Relaxed structures from a DFT study of gaseous ZnCl(StBu); name: (tert-butanethiolato)chlorozinc

They can include metastable forms and fragments. An ion may have rearranged or come apart. Learned potentials proposed many of the starting structures.

The neutral form of ZnCl(StBu) (4 C, 1 Cl, 9 H, 1 S and 1 Zn atoms, singlet), relaxed in ωB97X-D3(BJ):
16
pbc="F F F"
Zn -1.782 -0.555 -2.105
Cl -2.801 0.57 -3.556
C -0.882 0.707 0.81
C 0.141 -0.266 0.218
C 0.972 -0.902 1.339
C 1.059 0.457 -0.771
S -0.719 -1.672 -0.616
H -1.577 0.187 1.485
H -0.37 1.503 1.377
H -1.477 1.198 0.02
H 1.521 -0.12 1.89
H 1.704 -1.616 0.93
H 0.327 -1.439 2.05
H 0.482 0.946 -1.576
H 1.634 1.245 -0.255
H 1.767 -0.243 -1.239

The cation of ZnCl(StBu) (4 C, 1 Cl, 9 H, 1 S and 1 Zn atoms, charge +1, doublet), relaxed in ωB97X-D3(BJ):
16
pbc="F F F"
Zn -1.764 -0.471 -2.124
Cl -2.688 0.771 -3.476
C -0.937 0.65 0.771
C 0.164 -0.289 0.251
C 1.005 -0.872 1.389
C 1.034 0.398 -0.815
S -0.679 -1.688 -0.574
H -1.629 0.142 1.46
H -0.451 1.468 1.327
H -1.517 1.12 -0.044
H 1.524 -0.048 1.903
H 1.766 -1.57 1.011
H 0.379 -1.393 2.128
H 0.435 0.871 -1.614
H 1.6 1.203 -0.323
H 1.76 -0.293 -1.27

The anion of ZnCl(StBu) (4 C, 1 Cl, 9 H, 1 S and 1 Zn atoms, charge -1, doublet), relaxed in ωB97X-D3(BJ):
16
pbc="F F F"
Zn -0.757 -2.958 1.089
Cl -2.621 -1.882 1.893
C 0.198 0.573 1.225
C 0.328 -0.029 -0.178
C 1.425 0.711 -0.956
C -1.004 0.098 -0.927
S 0.843 -1.791 -0.076
H 1.148 0.474 1.776
H -0.06 1.648 1.163
H -0.591 0.062 1.796
H 2.395 0.624 -0.439
H 1.541 0.287 -1.966
H 1.175 1.785 -1.052
H -1.807 -0.418 -0.38
H -0.925 -0.347 -1.932
H -1.287 1.162 -1.035

The neutral form of Zn(StBu) (4 C, 9 H, 1 S and 1 Zn atoms, doublet), relaxed in ωB97X-D3(BJ):
15
pbc="F F F"
Zn -2.841 1.011 1.201
C -0.737 -0.341 -1.169
C -0.056 -0.124 0.186
C 1.102 -1.117 0.351
C 0.472 1.31 0.295
S -1.224 -0.491 1.564
H -0.012 -0.201 -1.989
H -1.56 0.376 -1.323
H -1.154 -1.357 -1.24
H 1.598 -0.985 1.324
H 0.742 -2.155 0.287
H 1.849 -0.959 -0.445
H 1.232 1.499 -0.481
H -0.338 2.046 0.157
H 0.926 1.487 1.281

The cation of Zn(StBu) (4 C, 9 H, 1 S and 1 Zn atoms, charge +1, singlet), relaxed in ωB97X-D3(BJ):
15
pbc="F F F"
Zn -2.844 0.109 0.512
C -0.816 -0.237 -1.052
C -0.025 -0.04 0.25
C 1.058 -1.124 0.365
C 0.578 1.364 0.309
S -1.135 -0.281 1.721
H -0.176 -0.134 -1.944
H -1.577 0.581 -1.19
H -1.289 -1.233 -1.104
H 1.606 -1.029 1.314
H 0.626 -2.134 0.312
H 1.782 -1.004 -0.456
H 1.291 1.5 -0.521
H -0.197 2.142 0.232
H 1.12 1.52 1.253

The anion of Zn(StBu) (4 C, 9 H, 1 S and 1 Zn atoms, charge -1, singlet), relaxed in ωB97X-D3(BJ):
15
pbc="F F F"
Zn -3.06 1.216 1.142
C -0.727 -0.356 -1.15
C -0.042 -0.156 0.21
C 1.147 -1.121 0.319
C 0.473 1.287 0.311
S -1.217 -0.507 1.571
H -0.019 -0.179 -1.983
H -1.577 0.335 -1.264
H -1.12 -1.382 -1.232
H 1.654 -0.997 1.29
H 0.801 -2.165 0.252
H 1.883 -0.939 -0.489
H 1.21 1.505 -0.487
H -0.358 2.005 0.22
H 0.951 1.455 1.289
